Relaxed structures: Hf2FeSi2

In Hf2FeSi2, every Fe atom was replaced by Cr, Mo or Os. Each began in the structure of Hf2FeSi2, and the atoms and the lattice relaxed within its symmetry.

Hf2MoSi2 (C2/m), held on the lattice of Hf2FeSi2, relaxed in PBEsol (VASP):
{"group": "C2/m", "cell": {"a": 9.672, "b": 3.859, "c": 9.291, "beta": 118.5}, "sites": [["Hf", "4i", 0.0129, 0, 0.1881], ["Hf", "4i", 0.1886, 0, 0.6019], ["Mo", "4i", 0.2175, 0.5, 0.8676], ["Si", "4i", 0.0254, 0.5, 0.3889], ["Si", "4i", 0.1315, 0.5, 0.0732]]}
